Relaxed structures from a DFT study of N at the Σ11 (332)[1-10] symmetric tilt grain boundary in fcc Cu

They can include metastable forms and reference structures, such as a clean host or a free molecule. Learned potentials proposed many of the starting structures, and made any amorphous part.

A periodic cell (247 Cu and 1 N atoms), relaxed in r2SCAN with the first 40 atoms held:
248
Lattice="10.1135 0 0 5.0567 11.8591 0 0 0 24.1077" pbc="T T T"
Cu 1.264 0.145 0.593
Cu 3.793 0.145 0.593
Cu 6.321 0.145 0.593
Cu 8.849 0.145 0.593
Cu 2.528 2.314 0.646
Cu 5.057 2.314 0.646
Cu 7.585 2.314 0.646
Cu 10.113 2.314 0.646
Cu 3.793 4.415 1.07
Cu 6.321 4.415 1.07
Cu 8.849 4.415 1.07
Cu 11.377 4.415 1.07
Cu 5.057 6.715 1.414
Cu 7.585 6.715 1.414
Cu 10.113 6.715 1.414
Cu 12.641 6.715 1.414
Cu 6.321 8.959 1.498
Cu 8.849 8.959 1.498
Cu 11.377 8.959 1.498
Cu 13.906 8.959 1.498
Cu 3.793 3.03 22.609
Cu 6.321 3.03 22.609
Cu 8.849 3.03 22.609
Cu 11.377 3.03 22.609
Cu 2.528 0.786 22.694
Cu 5.057 0.786 22.694
Cu 7.585 0.786 22.694
Cu 10.113 0.786 22.694
Cu 6.321 10.344 23.037
Cu 8.849 10.344 23.037
Cu 11.377 10.344 23.037
Cu 13.906 10.344 23.037
Cu 3.793 6.074 23.515
Cu 6.321 6.074 23.515
Cu 8.849 6.074 23.515
Cu 11.377 6.074 23.515
Cu 5.057 8.244 23.462
Cu 7.585 8.244 23.462
Cu 10.113 8.244 23.462
Cu 12.641 8.244 23.462
Cu 5.057 10.945 2.368
Cu 7.587 10.944 2.366
Cu 10.114 10.945 2.368
Cu 12.64 10.945 2.368
Cu 1.261 1.302 2.702
Cu 3.791 1.305 2.697
Cu 6.321 1.305 2.697
Cu 8.851 1.303 2.702
Cu 2.526 3.448 2.983
Cu 5.056 3.447 2.983
Cu 7.584 3.448 2.983
Cu 10.112 3.449 2.986
Cu 3.792 5.65 3.291
Cu 6.319 5.651 3.291
Cu 8.848 5.653 3.298
Cu 11.376 5.652 3.299
Cu 5.056 7.889 3.569
Cu 7.589 7.886 3.577
Cu 10.114 7.884 3.584
Cu 12.638 7.884 3.579
Cu 6.325 9.935 4.191
Cu 8.853 9.935 4.196
Cu 11.374 9.935 4.197
Cu 13.902 9.935 4.192
Cu 2.527 0.228 4.618
Cu 5.057 0.231 4.617
Cu 7.586 0.228 4.618
Cu 10.114 0.22 4.629
Cu 1.263 2.408 4.922
Cu 3.791 2.408 4.918
Cu 6.321 2.407 4.919
Cu 8.85 2.408 4.922
Cu 2.529 4.592 5.203
Cu 5.056 4.591 5.204
Cu 7.583 4.592 5.202
Cu 10.113 4.594 5.211
Cu 3.793 6.789 5.505
Cu 6.322 6.79 5.504
Cu 8.854 6.788 5.525
Cu 11.374 6.789 5.528
Cu 5.056 8.903 6.018
Cu 7.597 8.897 6.035
Cu 12.63 8.894 6.037
Cu 10.114 8.895 6.054
Cu 8.849 11.015 6.54
Cu 11.379 11.015 6.542
Cu 6.328 11.001 6.553
Cu 13.898 11 6.554
Cu 2.526 1.342 6.847
Cu 5.056 1.342 6.848
Cu 7.586 1.341 6.847
Cu 10.113 1.34 6.849
Cu 3.793 3.525 7.129
Cu 6.32 3.524 7.128
Cu 8.85 3.529 7.13
Cu 11.377 3.528 7.13
Cu 2.521 5.707 7.418
Cu 5.058 5.711 7.423
Cu 7.592 5.705 7.418
Cu 10.111 5.713 7.459
Cu 3.795 7.87 7.84
Cu 6.32 7.871 7.84
Cu 8.879 7.83 7.913
Cu 11.347 7.828 7.914
Cu 5.056 9.916 8.482
Cu 7.605 9.89 8.501
Cu 10.112 9.916 8.47
Cu 12.621 9.888 8.504
Cu 1.264 0.286 8.77
Cu 3.79 0.29 8.769
Cu 6.318 0.291 8.77
Cu 8.844 0.287 8.77
Cu 2.528 2.488 9.065
Cu 5.056 2.491 9.073
Cu 7.584 2.486 9.065
Cu 10.113 2.496 9.064
Cu 3.791 4.635 9.343
Cu 6.315 4.633 9.343
Cu 8.848 4.647 9.336
Cu 11.372 4.652 9.335
Cu 7.532 6.829 9.622
Cu 12.692 6.831 9.623
Cu 5.056 6.863 9.668
Cu 8.851 8.753 10.512
Cu 11.371 8.753 10.511
Cu 3.786 8.832 10.561
Cu 6.322 8.834 10.56
Cu 5.053 11.089 10.647
Cu 7.59 11.062 10.649
Cu 10.11 11.08 10.638
Cu 12.631 11.065 10.65
Cu 1.265 1.551 10.991
Cu 3.783 1.554 11.001
Cu 6.338 1.555 11.002
Cu 8.856 1.552 10.991
Cu 2.499 3.698 11.373
Cu 5.057 3.651 11.386
Cu 7.614 3.697 11.372
Cu 10.113 3.688 11.363
Cu 3.788 5.828 11.445
Cu 6.326 5.827 11.446
Cu 8.888 5.929 11.361
Cu 11.34 5.929 11.361
N 10.109 7.58 11.582
Cu 6.317 11.745 12.645
Cu 8.85 11.732 12.646
Cu 11.367 11.732 12.647
Cu 13.9 11.747 12.646
Cu 5.053 9.567 12.698
Cu 7.562 9.576 12.713
Cu 10.109 9.572 12.711
Cu 12.656 9.578 12.713
Cu 3.793 7.463 13.134
Cu 6.308 7.463 13.134
Cu 8.824 7.465 13.173
Cu 11.393 7.463 13.175
Cu 10.11 5.116 13.44
Cu 2.509 5.163 13.428
Cu 5.054 5.157 13.446
Cu 7.599 5.164 13.427
Cu 1.262 2.898 13.498
Cu 3.788 2.909 13.499
Cu 6.324 2.908 13.5
Cu 8.849 2.896 13.499
Cu 2.527 0.94 14.417
Cu 5.053 0.943 14.416
Cu 7.58 0.939 14.418
Cu 10.111 0.933 14.421
Cu 6.316 10.573 14.753
Cu 8.846 10.569 14.751
Cu 11.373 10.569 14.752
Cu 13.903 10.574 14.754
Cu 5.053 8.428 15.047
Cu 7.577 8.421 15.049
Cu 10.109 8.427 15.068
Cu 12.641 8.421 15.052
Cu 3.787 6.21 15.334
Cu 6.321 6.21 15.335
Cu 8.847 6.205 15.347
Cu 11.374 6.205 15.346
Cu 2.528 3.975 15.595
Cu 5.057 3.977 15.604
Cu 7.585 3.974 15.594
Cu 10.113 3.975 15.607
Cu 1.262 1.934 16.244
Cu 3.792 1.934 16.243
Cu 6.319 1.933 16.243
Cu 8.848 1.934 16.244
Cu 5.056 11.643 16.672
Cu 7.585 11.643 16.666
Cu 10.112 11.642 16.669
Cu 12.639 11.641 16.668
Cu 6.321 9.461 16.976
Cu 8.847 9.462 16.98
Cu 11.378 9.461 16.981
Cu 13.904 9.461 16.978
Cu 5.055 7.271 17.252
Cu 7.582 7.27 17.265
Cu 10.112 7.268 17.268
Cu 12.641 7.269 17.266
Cu 3.79 5.075 17.555
Cu 6.324 5.075 17.554
Cu 8.848 5.072 17.563
Cu 11.38 5.072 17.563
Cu 2.528 2.969 18.079
Cu 5.056 2.972 18.078
Cu 7.584 2.969 18.078
Cu 10.112 2.971 18.08
Cu 1.263 0.859 18.591
Cu 3.79 0.86 18.59
Cu 6.318 0.86 18.591
Cu 8.846 0.859 18.591
Cu 5.055 10.524 18.898
Cu 7.584 10.526 18.897
Cu 10.112 10.526 18.899
Cu 12.64 10.526 18.899
Cu 3.792 8.338 19.186
Cu 6.316 8.338 19.185
Cu 8.847 8.339 19.188
Cu 11.375 8.339 19.19
Cu 5.055 6.156 19.481
Cu 7.584 6.157 19.488
Cu 10.112 6.155 19.488
Cu 12.639 6.155 19.489
Cu 3.79 4.01 19.917
Cu 6.32 4.01 19.916
Cu 8.847 4.006 19.921
Cu 11.377 4.006 19.921
Cu 2.527 1.956 20.533
Cu 5.054 1.958 20.532
Cu 7.582 1.957 20.532
Cu 10.111 1.955 20.529
Cu 6.32 11.582 20.812
Cu 8.849 11.582 20.812
Cu 11.377 11.582 20.812
Cu 13.906 11.581 20.812
Cu 5.056 9.379 21.123
Cu 7.583 9.379 21.121
Cu 10.113 9.38 21.123
Cu 12.643 9.379 21.121
Cu 3.793 7.234 21.407
Cu 6.32 7.234 21.407
Cu 8.85 7.235 21.409
Cu 11.377 7.235 21.409
Cu 2.529 5.017 21.744
Cu 5.057 5.017 21.741
Cu 7.585 5.017 21.743
Cu 10.113 5.016 21.742

A slab (248 Cu and 1 N atoms), relaxed in r2SCAN with the first 40 atoms held:
249
Lattice="10.1135 0 0 5.0567 11.8591 0 0 0 36.2" pbc="T T F"
Cu 3.795 3.041 16.538
Cu 6.323 3.041 16.538
Cu 8.852 3.041 16.538
Cu 11.379 3.041 16.538
Cu 2.531 0.816 16.65
Cu 5.059 0.816 16.65
Cu 7.587 0.816 16.65
Cu 10.115 0.816 16.65
Cu 6.323 10.397 17.02
Cu 8.852 10.397 17.02
Cu 11.379 10.397 17.02
Cu 13.908 10.397 17.02
Cu 3.795 6.149 17.54
Cu 6.323 6.149 17.54
Cu 8.852 6.149 17.54
Cu 11.379 6.149 17.54
Cu 5.059 8.313 17.496
Cu 7.587 8.313 17.496
Cu 10.115 8.313 17.496
Cu 12.644 8.313 17.496
Cu 1.266 0.22 18.663
Cu 3.795 0.22 18.663
Cu 6.323 0.22 18.663
Cu 8.852 0.22 18.663
Cu 2.531 2.384 18.707
Cu 5.059 2.384 18.707
Cu 7.587 2.384 18.707
Cu 10.115 2.384 18.707
Cu 3.795 4.467 19.183
Cu 6.323 4.467 19.183
Cu 8.852 4.467 19.183
Cu 11.379 4.467 19.183
Cu 5.059 6.745 19.553
Cu 7.587 6.745 19.553
Cu 10.115 6.745 19.553
Cu 12.644 6.745 19.553
Cu 6.323 8.971 19.665
Cu 8.852 8.971 19.665
Cu 11.379 8.971 19.665
Cu 13.908 8.971 19.665
Cu 6.321 11.562 6.5
Cu 8.85 11.562 6.5
Cu 11.378 11.563 6.499
Cu 13.906 11.562 6.499
Cu 5.057 9.447 6.802
Cu 7.586 9.447 6.802
Cu 10.114 9.447 6.801
Cu 12.643 9.447 6.802
Cu 3.793 7.31 7.152
Cu 6.321 7.31 7.152
Cu 8.85 7.31 7.152
Cu 11.378 7.31 7.152
Cu 2.529 5.164 7.504
Cu 5.057 5.164 7.504
Cu 7.586 5.164 7.505
Cu 10.114 5.164 7.505
Cu 3.794 3.019 7.855
Cu 6.322 3.019 7.855
Cu 8.851 3.019 7.855
Cu 11.379 3.02 7.855
Cu 2.529 0.905 8.242
Cu 5.058 0.905 8.242
Cu 7.586 0.905 8.242
Cu 10.114 0.905 8.243
Cu 6.323 10.573 8.704
Cu 8.851 10.573 8.704
Cu 11.38 10.573 8.704
Cu 13.908 10.574 8.704
Cu 5.059 8.39 9.042
Cu 7.588 8.39 9.042
Cu 10.116 8.389 9.041
Cu 12.644 8.39 9.042
Cu 3.794 6.218 9.396
Cu 6.323 6.218 9.397
Cu 8.851 6.218 9.397
Cu 11.38 6.218 9.397
Cu 2.531 4.051 9.758
Cu 5.06 4.052 9.758
Cu 7.588 4.051 9.759
Cu 10.116 4.051 9.759
Cu 1.268 1.91 10.17
Cu 3.796 1.91 10.17
Cu 6.324 1.91 10.17
Cu 8.853 1.91 10.17
Cu 5.061 11.648 10.594
Cu 7.59 11.648 10.593
Cu 10.118 11.648 10.593
Cu 12.646 11.648 10.593
Cu 6.325 9.473 10.939
Cu 8.854 9.473 10.939
Cu 11.382 9.473 10.938
Cu 13.91 9.473 10.939
Cu 5.061 7.297 11.29
Cu 7.589 7.297 11.29
Cu 10.118 7.298 11.29
Cu 12.646 7.297 11.29
Cu 3.797 5.125 11.658
Cu 6.325 5.125 11.658
Cu 8.854 5.125 11.658
Cu 11.382 5.125 11.657
Cu 2.531 2.975 12.065
Cu 5.059 2.975 12.065
Cu 7.588 2.975 12.066
Cu 10.116 2.975 12.066
Cu 1.266 0.861 12.524
Cu 3.794 0.86 12.524
Cu 6.322 0.86 12.524
Cu 8.851 0.86 12.525
Cu 5.057 10.545 12.852
Cu 7.586 10.546 12.852
Cu 10.114 10.546 12.853
Cu 12.642 10.546 12.852
Cu 3.792 8.378 13.19
Cu 6.32 8.377 13.19
Cu 8.849 8.378 13.189
Cu 11.377 8.378 13.189
Cu 5.057 6.206 13.548
Cu 7.585 6.207 13.547
Cu 10.114 6.207 13.547
Cu 12.642 6.207 13.547
Cu 3.793 4.029 13.947
Cu 6.322 4.029 13.947
Cu 8.85 4.029 13.947
Cu 11.379 4.029 13.947
Cu 2.529 1.955 14.468
Cu 5.058 1.955 14.467
Cu 7.586 1.955 14.468
Cu 10.115 1.955 14.468
Cu 6.323 11.605 14.767
Cu 8.851 11.605 14.768
Cu 11.379 11.605 14.768
Cu 13.908 11.605 14.767
Cu 5.059 9.427 15.111
Cu 7.587 9.427 15.11
Cu 10.115 9.427 15.11
Cu 12.643 9.428 15.11
Cu 3.795 7.301 15.44
Cu 6.324 7.3 15.441
Cu 8.852 7.3 15.44
Cu 11.38 7.301 15.44
Cu 2.531 5.069 15.776
Cu 5.059 5.068 15.777
Cu 7.588 5.069 15.776
Cu 10.116 5.069 15.775
Cu 5.059 11 20.428
Cu 7.588 11 20.429
Cu 10.116 11.001 20.432
Cu 12.643 11 20.43
Cu 1.267 1.355 20.78
Cu 3.795 1.361 20.777
Cu 6.322 1.361 20.776
Cu 8.85 1.355 20.779
Cu 2.53 3.488 21.094
Cu 5.059 3.491 21.097
Cu 7.588 3.488 21.093
Cu 10.115 3.479 21.087
Cu 3.795 5.674 21.431
Cu 6.322 5.675 21.43
Cu 8.852 5.67 21.421
Cu 11.379 5.67 21.422
Cu 5.06 7.897 21.722
Cu 7.586 7.897 21.72
Cu 10.117 7.898 21.719
Cu 12.647 7.897 21.721
Cu 6.322 9.972 22.256
Cu 8.851 9.97 22.26
Cu 11.38 9.97 22.261
Cu 13.91 9.972 22.256
Cu 2.535 0.267 22.686
Cu 5.058 0.268 22.69
Cu 7.582 0.266 22.687
Cu 10.115 0.264 22.692
Cu 1.267 2.434 23.027
Cu 3.793 2.443 23.027
Cu 6.322 2.442 23.028
Cu 8.848 2.434 23.028
Cu 2.528 4.614 23.341
Cu 7.588 4.613 23.341
Cu 10.114 4.6 23.321
Cu 5.058 4.617 23.35
Cu 8.848 6.8 23.633
Cu 11.383 6.8 23.633
Cu 3.798 6.802 23.657
Cu 6.321 6.801 23.657
Cu 5.059 8.93 24.123
Cu 7.58 8.928 24.12
Cu 10.116 8.926 24.121
Cu 12.652 8.927 24.119
Cu 6.336 11.049 24.598
Cu 8.859 11.039 24.609
Cu 11.376 11.038 24.609
Cu 13.898 11.048 24.597
Cu 2.538 1.361 24.945
Cu 5.061 1.364 24.941
Cu 7.583 1.36 24.945
Cu 10.117 1.364 24.945
Cu 3.797 3.547 25.268
Cu 6.325 3.547 25.268
Cu 8.852 3.537 25.266
Cu 11.383 3.538 25.265
Cu 10.117 5.703 25.526
Cu 2.536 5.725 25.573
Cu 5.061 5.736 25.595
Cu 7.586 5.724 25.572
Cu 8.834 7.863 25.946
Cu 11.399 7.862 25.946
Cu 3.806 7.879 25.989
Cu 6.315 7.88 25.989
Cu 7.626 9.95 26.544
Cu 5.059 9.996 26.482
Cu 12.605 9.951 26.545
Cu 10.115 9.918 26.57
Cu 8.844 0.297 26.85
Cu 1.272 0.297 26.85
Cu 3.803 0.285 26.854
Cu 6.313 0.285 26.854
Cu 2.533 2.479 27.183
Cu 5.059 2.478 27.18
Cu 7.584 2.478 27.183
Cu 10.115 2.488 27.186
Cu 3.8 4.661 27.491
Cu 6.317 4.661 27.491
Cu 8.839 4.668 27.49
Cu 11.392 4.668 27.49
Cu 10.116 6.794 27.676
Cu 7.526 6.855 27.839
Cu 12.704 6.855 27.838
Cu 5.058 6.874 27.918
Cu 6.319 8.967 28.391
Cu 13.909 8.966 28.391
Cu 8.861 8.82 28.659
Cu 11.367 8.82 28.657
Cu 5.057 11.134 28.739
Cu 7.599 11.096 28.75
Cu 10.114 11.102 28.753
Cu 12.63 11.095 28.751
Cu 1.266 1.448 29.078
Cu 3.787 1.434 29.076
Cu 6.329 1.433 29.076
Cu 8.851 1.449 29.078
Cu 2.497 3.648 29.407
Cu 5.059 3.578 29.406
Cu 7.621 3.649 29.407
Cu 10.116 3.672 29.4
N 10.116 7.472 29.487
Cu 3.791 5.717 29.674
Cu 6.326 5.718 29.673
Cu 8.856 5.958 29.674
Cu 11.376 5.959 29.674

A slab (248 Cu and 1 N atoms), relaxed in r2SCAN with the first 40 atoms held:
249
Lattice="10.1135 0 0 5.0567 11.8591 0 0 0 36.2" pbc="T T F"
Cu 3.795 3.041 16.538
Cu 6.323 3.041 16.538
Cu 8.852 3.041 16.538
Cu 11.379 3.041 16.538
Cu 2.531 0.816 16.65
Cu 5.059 0.816 16.65
Cu 7.587 0.816 16.65
Cu 10.115 0.816 16.65
Cu 6.323 10.397 17.02
Cu 8.852 10.397 17.02
Cu 11.379 10.397 17.02
Cu 13.908 10.397 17.02
Cu 3.795 6.149 17.54
Cu 6.323 6.149 17.54
Cu 8.852 6.149 17.54
Cu 11.379 6.149 17.54
Cu 5.059 8.313 17.496
Cu 7.587 8.313 17.496
Cu 10.115 8.313 17.496
Cu 12.644 8.313 17.496
Cu 1.266 0.22 18.663
Cu 3.795 0.22 18.663
Cu 6.323 0.22 18.663
Cu 8.852 0.22 18.663
Cu 2.531 2.384 18.707
Cu 5.059 2.384 18.707
Cu 7.587 2.384 18.707
Cu 10.115 2.384 18.707
Cu 3.795 4.467 19.183
Cu 6.323 4.467 19.183
Cu 8.852 4.467 19.183
Cu 11.379 4.467 19.183
Cu 5.059 6.745 19.553
Cu 7.587 6.745 19.553
Cu 10.115 6.745 19.553
Cu 12.644 6.745 19.553
Cu 6.323 8.971 19.665
Cu 8.852 8.971 19.665
Cu 11.379 8.971 19.665
Cu 13.908 8.971 19.665
Cu 6.321 11.565 6.494
Cu 8.85 11.564 6.495
Cu 11.378 11.565 6.495
Cu 13.907 11.565 6.494
Cu 5.057 9.449 6.796
Cu 7.586 9.449 6.797
Cu 10.114 9.449 6.796
Cu 12.642 9.449 6.796
Cu 3.793 7.312 7.146
Cu 6.322 7.312 7.147
Cu 8.85 7.312 7.147
Cu 11.378 7.312 7.147
Cu 2.529 5.166 7.499
Cu 5.057 5.166 7.498
Cu 7.586 5.167 7.499
Cu 10.114 5.166 7.499
Cu 3.793 3.022 7.849
Cu 6.322 3.022 7.849
Cu 8.851 3.022 7.849
Cu 11.379 3.022 7.85
Cu 2.529 0.907 8.238
Cu 5.058 0.908 8.238
Cu 7.586 0.907 8.238
Cu 10.114 0.907 8.238
Cu 6.323 10.576 8.701
Cu 8.851 10.575 8.701
Cu 11.379 10.576 8.7
Cu 13.908 10.576 8.7
Cu 5.059 8.392 9.038
Cu 7.587 8.392 9.038
Cu 10.116 8.392 9.038
Cu 12.644 8.392 9.038
Cu 3.794 6.22 9.392
Cu 6.322 6.22 9.393
Cu 8.851 6.22 9.393
Cu 11.379 6.22 9.393
Cu 2.531 4.053 9.755
Cu 5.059 4.053 9.755
Cu 7.588 4.053 9.755
Cu 10.116 4.053 9.755
Cu 1.267 1.912 10.167
Cu 3.796 1.912 10.167
Cu 6.324 1.912 10.167
Cu 8.853 1.912 10.167
Cu 7.59 11.65 10.591
Cu 5.061 11.65 10.591
Cu 10.118 11.65 10.591
Cu 12.646 11.65 10.59
Cu 6.325 9.474 10.936
Cu 8.854 9.475 10.936
Cu 11.382 9.475 10.935
Cu 13.91 9.475 10.936
Cu 5.061 7.299 11.287
Cu 7.589 7.299 11.287
Cu 10.117 7.299 11.288
Cu 12.646 7.299 11.287
Cu 3.796 5.126 11.654
Cu 6.325 5.126 11.655
Cu 8.853 5.126 11.655
Cu 11.381 5.126 11.654
Cu 2.53 2.976 12.063
Cu 5.059 2.976 12.062
Cu 7.587 2.976 12.063
Cu 10.116 2.976 12.063
Cu 1.265 0.862 12.523
Cu 3.794 0.862 12.523
Cu 6.322 0.861 12.523
Cu 8.85 0.862 12.524
Cu 5.057 10.547 12.851
Cu 7.585 10.546 12.851
Cu 10.114 10.547 12.85
Cu 12.642 10.547 12.85
Cu 3.792 8.379 13.187
Cu 6.32 8.379 13.188
Cu 8.848 8.379 13.188
Cu 11.377 8.379 13.188
Cu 5.056 6.208 13.545
Cu 7.584 6.207 13.546
Cu 10.113 6.207 13.546
Cu 12.641 6.208 13.545
Cu 3.793 4.03 13.945
Cu 6.321 4.03 13.945
Cu 8.85 4.03 13.946
Cu 11.379 4.03 13.945
Cu 2.529 1.956 14.468
Cu 5.058 1.956 14.467
Cu 7.585 1.956 14.467
Cu 10.114 1.956 14.468
Cu 6.323 11.606 14.767
Cu 8.851 11.605 14.766
Cu 11.379 11.606 14.767
Cu 13.907 11.605 14.767
Cu 5.058 9.428 15.11
Cu 7.587 9.427 15.11
Cu 10.115 9.428 15.109
Cu 12.643 9.428 15.109
Cu 3.795 7.3 15.439
Cu 6.324 7.301 15.44
Cu 8.852 7.3 15.439
Cu 11.38 7.301 15.44
Cu 2.531 5.069 15.775
Cu 5.06 5.069 15.775
Cu 7.587 5.069 15.776
Cu 10.116 5.069 15.775
Cu 5.058 10.998 20.425
Cu 7.589 10.998 20.425
Cu 10.118 10.999 20.428
Cu 12.643 10.999 20.428
Cu 1.268 1.372 20.764
Cu 3.795 1.371 20.764
Cu 6.325 1.373 20.763
Cu 8.853 1.371 20.764
Cu 2.531 3.497 21.092
Cu 5.059 3.499 21.094
Cu 7.589 3.499 21.093
Cu 10.117 3.497 21.092
Cu 3.795 5.675 21.436
Cu 6.324 5.675 21.439
Cu 8.853 5.676 21.435
Cu 11.381 5.677 21.441
Cu 5.061 7.885 21.735
Cu 7.588 7.885 21.735
Cu 10.117 7.883 21.739
Cu 12.645 7.884 21.739
Cu 6.324 9.96 22.252
Cu 8.855 9.959 22.256
Cu 11.381 9.957 22.26
Cu 13.907 9.959 22.257
Cu 2.531 0.277 22.654
Cu 5.059 0.279 22.656
Cu 7.586 0.279 22.656
Cu 10.116 0.277 22.655
Cu 1.265 2.451 23.016
Cu 3.794 2.45 23.014
Cu 6.322 2.451 23.015
Cu 8.851 2.45 23.016
Cu 2.531 4.616 23.352
Cu 5.057 4.618 23.354
Cu 7.589 4.618 23.355
Cu 10.114 4.617 23.353
Cu 3.797 6.789 23.678
Cu 6.324 6.791 23.685
Cu 8.85 6.789 23.679
Cu 11.38 6.788 23.691
Cu 5.06 8.906 24.133
Cu 7.589 8.907 24.134
Cu 10.115 8.904 24.147
Cu 12.646 8.903 24.146
Cu 6.325 11.057 24.543
Cu 8.858 11.056 24.547
Cu 11.382 11.052 24.546
Cu 13.906 11.055 24.546
Cu 2.533 1.372 24.91
Cu 5.063 1.367 24.914
Cu 7.588 1.367 24.914
Cu 10.117 1.371 24.91
Cu 3.797 3.544 25.268
Cu 6.326 3.544 25.269
Cu 8.853 3.543 25.27
Cu 11.382 3.549 25.271
Cu 2.538 5.718 25.622
Cu 5.064 5.717 25.617
Cu 7.588 5.716 25.617
Cu 10.113 5.718 25.623
Cu 3.802 7.837 26.034
Cu 6.325 7.846 26.027
Cu 8.848 7.838 26.036
Cu 11.381 7.846 26.037
Cu 5.059 9.989 26.435
Cu 7.589 9.988 26.435
Cu 10.127 9.979 26.462
Cu 12.634 9.98 26.463
Cu 1.266 0.298 26.801
Cu 3.791 0.291 26.802
Cu 6.323 0.287 26.805
Cu 8.856 0.292 26.802
Cu 2.534 2.461 27.165
Cu 5.06 2.453 27.164
Cu 7.588 2.453 27.165
Cu 10.115 2.461 27.165
Cu 3.796 4.636 27.512
Cu 6.323 4.626 27.505
Cu 8.851 4.636 27.513
Cu 11.38 4.625 27.516
Cu 5.073 6.823 27.957
Cu 7.573 6.823 27.957
Cu 10.067 6.836 27.98
Cu 12.693 6.834 27.977
Cu 3.832 8.981 28.337
Cu 6.323 8.953 28.344
Cu 8.813 8.982 28.338
Cu 11.38 9.007 28.488
Cu 5.064 11.106 28.701
Cu 7.581 11.106 28.7
Cu 10.111 11.119 28.697
Cu 12.647 11.119 28.698
Cu 1.266 1.375 29.054
Cu 3.795 1.376 29.054
Cu 6.323 1.385 29.06
Cu 8.851 1.376 29.055
N 11.382 7.345 29.306
Cu 2.525 3.493 29.431
Cu 5.058 3.496 29.414
Cu 7.588 3.496 29.414
Cu 10.121 3.494 29.431
Cu 3.833 5.585 29.738
Cu 6.322 5.615 29.708
Cu 8.811 5.584 29.738
Cu 11.38 5.568 29.799
